Relaxed surfaces of NiB (I41/amd)

Miller indices refer to the conventional cell with roughly a = 2.9 Å, c = 14.6 Å. A slab's termination, or an adsorbate's site, needn't be the most stable one. Unless it was free, the lattice is the bulk crystal's, which may come from another functional.

A (112) slab (16 B and 16 Ni atoms), relaxed in r2SCAN:
32
Lattice="4.1546 0 0 0 7.6199 0 0 0 20.7007" pbc="T T F"
B 3.577 0.664 7.054
B 2.655 4.474 7.054
Ni 1.582 1.138 7.237
Ni 0.495 4.948 7.237
B 1.579 3.18 7.498
B 0.498 6.99 7.498
Ni 3.602 2.624 7.57
Ni 2.63 6.434 7.57
B 1.527 0.026 8.918
B 0.55 3.836 8.918
Ni 3.631 0.598 9.168
Ni 2.601 4.408 9.168
Ni 1.564 2.085 9.595
Ni 0.513 5.895 9.595
B 3.638 2.619 9.704
B 2.594 6.429 9.704
B 2.594 3.302 10.997
B 3.638 7.112 10.997
Ni 1.564 0.026 11.106
Ni 0.513 3.836 11.106
Ni 3.631 1.513 11.533
Ni 2.601 5.323 11.533
B 1.527 2.085 11.783
B 0.55 5.895 11.783
Ni 2.63 3.297 13.131
Ni 3.602 7.107 13.131
B 0.498 2.741 13.203
B 1.579 6.551 13.203
Ni 1.582 0.973 13.464
Ni 0.495 4.782 13.464
B 3.577 1.447 13.647
B 2.655 5.256 13.647

A (112) slab with H added as an adsorbate (32 B, 1 H and 32 Ni atoms), relaxed in r2SCAN with the first 32 atoms held:
65
Lattice="-8.3093 0 0 -4.1546 -7.6199 0 0 0 20.7007" pbc="T T F"
B -8.887 -6.955 5.804
B -4.732 -6.955 5.804
B -9.809 -3.145 5.804
B -5.655 -3.145 5.804
Ni -10.882 -6.481 5.987
Ni -6.727 -6.481 5.987
Ni -7.814 -2.671 5.987
Ni -3.659 -2.671 5.987
B -6.73 -4.44 6.248
B -2.576 -4.44 6.248
B -7.811 -0.63 6.248
B -3.656 -0.63 6.248
Ni -8.862 -4.996 6.32
Ni -4.707 -4.996 6.32
Ni -5.679 -1.186 6.32
Ni -1.525 -1.186 6.32
B -10.937 -7.594 7.668
B -6.782 -7.594 7.668
B -7.759 -3.784 7.668
B -3.605 -3.784 7.668
Ni -8.832 -7.022 7.918
Ni -4.678 -7.022 7.918
Ni -9.863 -3.212 7.918
Ni -5.709 -3.212 7.918
Ni -10.899 -5.535 8.345
Ni -6.745 -5.535 8.345
Ni -7.796 -1.725 8.345
Ni -3.642 -1.725 8.345
B -8.826 -5.001 8.454
B -4.671 -5.001 8.454
B -5.715 -1.191 8.454
B -1.561 -1.191 8.454
B -5.714 -4.316 9.745
B -4.672 -0.507 9.742
B -0.519 -0.499 9.745
B -9.864 -4.311 9.761
Ni -10.902 -7.591 9.856
Ni -6.738 -7.601 9.855
Ni -7.803 -3.781 9.852
Ni -3.629 -3.779 9.857
Ni -8.823 -6.11 10.266
Ni -4.671 -6.09 10.275
Ni -5.703 -2.293 10.275
Ni -1.526 -2.285 10.347
B -10.939 -5.541 10.519
B -6.785 -5.529 10.531
B -7.761 -1.721 10.52
B -3.6 -1.72 10.527
B -7.819 -4.875 11.928
B -3.66 -4.86 11.94
Ni -9.852 -4.348 11.86
Ni -5.684 -4.317 11.873
B -2.567 -1.072 11.903
Ni -4.724 -0.504 11.87
Ni -0.53 -0.471 11.853
B -6.742 -1.043 11.958
Ni -10.892 -6.63 12.216
Ni -6.731 -6.644 12.203
Ni -7.793 -2.822 12.174
Ni -3.689 -2.823 12.201
B -8.893 -6.16 12.388
B -4.734 -6.161 12.394
B -5.678 -2.356 12.391
B -1.547 -2.295 12.63
H -9.613 -2.475 13.8

A (112) slab with CO added as an adsorbate (32 B, 1 C, 32 Ni and 1 O atoms), relaxed in r2SCAN with the first 32 atoms held:
66
Lattice="-8.3093 0 0 -4.1546 -7.6199 0 0 0 20.7007" pbc="T T F"
B -8.887 -6.955 5.804
B -4.732 -6.955 5.804
B -9.809 -3.145 5.804
B -5.655 -3.145 5.804
Ni -10.882 -6.481 5.987
Ni -6.727 -6.481 5.987
Ni -7.814 -2.671 5.987
Ni -3.659 -2.671 5.987
B -6.73 -4.44 6.248
B -2.576 -4.44 6.248
B -7.811 -0.63 6.248
B -3.656 -0.63 6.248
Ni -8.862 -4.996 6.32
Ni -4.707 -4.996 6.32
Ni -5.679 -1.186 6.32
Ni -1.525 -1.186 6.32
B -10.937 -7.594 7.668
B -6.782 -7.594 7.668
B -7.759 -3.784 7.668
B -3.605 -3.784 7.668
Ni -8.832 -7.022 7.918
Ni -4.678 -7.022 7.918
Ni -9.863 -3.212 7.918
Ni -5.709 -3.212 7.918
Ni -10.899 -5.535 8.345
Ni -6.745 -5.535 8.345
Ni -7.796 -1.725 8.345
Ni -3.642 -1.725 8.345
B -8.826 -5.001 8.454
B -4.671 -5.001 8.454
B -5.715 -1.191 8.454
B -1.561 -1.191 8.454
B -5.712 -4.317 9.744
B -4.669 -0.509 9.743
B -0.518 -0.5 9.745
B -9.864 -4.315 9.754
Ni -7.791 -3.784 9.848
Ni -10.898 -7.589 9.854
Ni -6.736 -7.598 9.854
Ni -3.63 -3.776 9.855
Ni -8.827 -6.107 10.279
Ni -4.673 -6.096 10.277
Ni -5.71 -2.294 10.279
Ni -1.526 -2.287 10.335
B -10.938 -5.538 10.523
B -6.782 -5.538 10.525
B -7.756 -1.72 10.513
B -3.599 -1.725 10.528
B -7.811 -4.893 11.942
Ni -9.842 -4.353 11.87
Ni -5.683 -4.33 11.872
B -2.575 -1.076 11.918
Ni -4.718 -0.511 11.873
Ni -0.533 -0.479 11.853
B -3.653 -4.869 11.953
B -6.73 -1.055 11.951
Ni -6.727 -6.651 12.202
Ni -10.887 -6.643 12.22
Ni -7.773 -2.848 12.187
Ni -3.695 -2.84 12.215
B -8.889 -6.176 12.396
B -4.729 -6.17 12.396
B -5.67 -2.364 12.4
B -1.571 -2.333 12.614
C -9.33 -2.364 13.989
O -8.968 -2.4 15.081

A (112) slab (32 B and 32 Ni atoms), relaxed in HSE06+D4 with the first 32 atoms held:
64
Lattice="-8.3093 0 0 -4.1546 -7.6199 0 0 0 20.7007" pbc="T T F"
B -8.887 -6.955 5.804
B -4.732 -6.955 5.804
B -9.809 -3.145 5.804
B -5.655 -3.145 5.804
Ni -10.882 -6.481 5.987
Ni -6.727 -6.481 5.987
Ni -7.814 -2.671 5.987
Ni -3.659 -2.671 5.987
B -6.73 -4.44 6.248
B -2.576 -4.44 6.248
B -7.811 -0.63 6.248
B -3.656 -0.63 6.248
Ni -8.862 -4.996 6.32
Ni -4.707 -4.996 6.32
Ni -5.679 -1.186 6.32
Ni -1.525 -1.186 6.32
B -10.937 -7.594 7.668
B -6.782 -7.594 7.668
B -7.759 -3.784 7.668
B -3.605 -3.784 7.668
Ni -8.832 -7.022 7.918
Ni -4.678 -7.022 7.918
Ni -9.863 -3.212 7.918
Ni -5.709 -3.212 7.918
Ni -10.899 -5.535 8.345
Ni -6.745 -5.535 8.345
Ni -7.796 -1.725 8.345
Ni -3.642 -1.725 8.345
B -8.826 -5.001 8.454
B -4.671 -5.001 8.454
B -5.715 -1.191 8.454
B -1.561 -1.191 8.454
B -9.87 -4.317 9.715
B -5.715 -4.317 9.715
B -4.671 -0.507 9.715
B -0.517 -0.507 9.715
Ni -10.89 -7.581 9.827
Ni -6.735 -7.581 9.827
Ni -7.806 -3.771 9.827
Ni -3.652 -3.771 9.827
Ni -8.835 -6.103 10.241
Ni -4.68 -6.103 10.241
Ni -5.706 -2.293 10.241
Ni -1.552 -2.293 10.241
B -10.943 -5.5 10.515
B -6.789 -5.5 10.515
B -7.753 -1.69 10.515
B -3.598 -1.69 10.515
Ni -9.828 -4.281 11.812
Ni -5.674 -4.281 11.812
Ni -4.713 -0.471 11.812
Ni -0.558 -0.471 11.812
B -7.847 -4.858 11.85
B -3.692 -4.858 11.85
B -6.695 -1.048 11.85
B -2.54 -1.048 11.85
Ni -10.892 -6.626 12.168
Ni -6.737 -6.626 12.168
Ni -7.804 -2.816 12.168
Ni -3.65 -2.816 12.168
B -8.939 -6.133 12.305
B -4.784 -6.133 12.305
B -5.603 -2.323 12.305
B -1.448 -2.323 12.305

A (112) slab with H added as an adsorbate (32 B, 1 H and 32 Ni atoms), relaxed in HSE06+D4 with the first 32 atoms held:
65
Lattice="-8.3093 0 0 -4.1546 -7.6199 0 0 0 20.7007" pbc="T T F"
B -8.887 -6.955 5.804
B -4.732 -6.955 5.804
B -9.809 -3.145 5.804
B -5.655 -3.145 5.804
Ni -10.882 -6.481 5.987
Ni -6.727 -6.481 5.987
Ni -7.814 -2.671 5.987
Ni -3.659 -2.671 5.987
B -6.73 -4.44 6.248
B -2.576 -4.44 6.248
B -7.811 -0.63 6.248
B -3.656 -0.63 6.248
Ni -8.862 -4.996 6.32
Ni -4.707 -4.996 6.32
Ni -5.679 -1.186 6.32
Ni -1.525 -1.186 6.32
B -10.937 -7.594 7.668
B -6.782 -7.594 7.668
B -7.759 -3.784 7.668
B -3.605 -3.784 7.668
Ni -8.832 -7.022 7.918
Ni -4.678 -7.022 7.918
Ni -9.863 -3.212 7.918
Ni -5.709 -3.212 7.918
Ni -10.899 -5.535 8.345
Ni -6.745 -5.535 8.345
Ni -7.796 -1.725 8.345
Ni -3.642 -1.725 8.345
B -8.826 -5.001 8.454
B -4.671 -5.001 8.454
B -5.715 -1.191 8.454
B -1.561 -1.191 8.454
B -9.868 -4.291 9.742
B -5.718 -4.317 9.711
B -4.671 -0.5 9.707
B -0.517 -0.493 9.713
Ni -10.898 -7.584 9.827
Ni -6.733 -7.583 9.814
Ni -7.823 -3.768 9.825
Ni -3.633 -3.766 9.83
Ni -8.825 -6.109 10.213
Ni -4.679 -6.089 10.232
Ni -5.702 -2.287 10.226
Ni -1.526 -2.268 10.294
B -10.951 -5.515 10.497
B -6.795 -5.492 10.511
B -7.762 -1.69 10.502
B -3.594 -1.686 10.497
B -7.848 -4.852 11.83
B -3.692 -4.841 11.831
Ni -9.851 -4.312 11.806
Ni -5.683 -4.268 11.8
B -6.707 -1.018 11.849
B -2.537 -1.019 11.789
Ni -4.717 -0.465 11.805
Ni -0.535 -0.431 11.792
Ni -7.788 -2.792 12.132
Ni -3.67 -2.797 12.143
Ni -10.881 -6.613 12.159
Ni -6.731 -6.618 12.158
B -8.924 -6.126 12.293
B -4.771 -6.118 12.3
B -5.633 -2.317 12.295
B -1.516 -2.237 12.499
H -1.472 -2.628 13.647

A (112) slab with CO added as an adsorbate (32 B, 1 C, 32 Ni and 1 O atoms), relaxed in HSE06+D4 with the first 32 atoms held:
66
Lattice="-8.3093 0 0 -4.1546 -7.6199 0 0 0 20.7007" pbc="T T F"
B -8.887 -6.955 5.804
B -4.732 -6.955 5.804
B -9.809 -3.145 5.804
B -5.655 -3.145 5.804
Ni -10.882 -6.481 5.987
Ni -6.727 -6.481 5.987
Ni -7.814 -2.671 5.987
Ni -3.659 -2.671 5.987
B -6.73 -4.44 6.248
B -2.576 -4.44 6.248
B -7.811 -0.63 6.248
B -3.656 -0.63 6.248
Ni -8.862 -4.996 6.32
Ni -4.707 -4.996 6.32
Ni -5.679 -1.186 6.32
Ni -1.525 -1.186 6.32
B -10.937 -7.594 7.668
B -6.782 -7.594 7.668
B -7.759 -3.784 7.668
B -3.605 -3.784 7.668
Ni -8.832 -7.022 7.918
Ni -4.678 -7.022 7.918
Ni -9.863 -3.212 7.918
Ni -5.709 -3.212 7.918
Ni -10.899 -5.535 8.345
Ni -6.745 -5.535 8.345
Ni -7.796 -1.725 8.345
Ni -3.642 -1.725 8.345
B -8.826 -5.001 8.454
B -4.671 -5.001 8.454
B -5.715 -1.191 8.454
B -1.561 -1.191 8.454
B -9.868 -4.304 9.723
B -5.714 -4.317 9.709
B -4.669 -0.504 9.708
B -0.516 -0.485 9.711
Ni -10.893 -7.58 9.831
Ni -6.726 -7.581 9.821
Ni -7.805 -3.775 9.814
Ni -3.635 -3.762 9.825
Ni -8.834 -6.099 10.235
Ni -4.674 -6.09 10.238
Ni -5.707 -2.291 10.232
Ni -1.52 -2.268 10.285
B -10.943 -5.505 10.509
B -6.788 -5.499 10.507
B -7.748 -1.693 10.481
B -3.592 -1.689 10.5
B -7.843 -4.871 11.847
Ni -9.829 -4.312 11.809
Ni -5.679 -4.282 11.8
B -2.537 -1.044 11.816
Ni -4.716 -0.47 11.802
Ni -0.53 -0.443 11.784
B -3.678 -4.838 11.855
B -6.698 -1.026 11.85
Ni -7.758 -2.818 12.122
Ni -10.889 -6.621 12.177
Ni -6.726 -6.628 12.151
Ni -3.678 -2.812 12.163
B -8.93 -6.14 12.308
B -4.766 -6.127 12.303
B -5.622 -2.321 12.302
B -1.504 -2.268 12.52
C -9.528 -2.319 13.972
O -9.319 -2.362 15.091
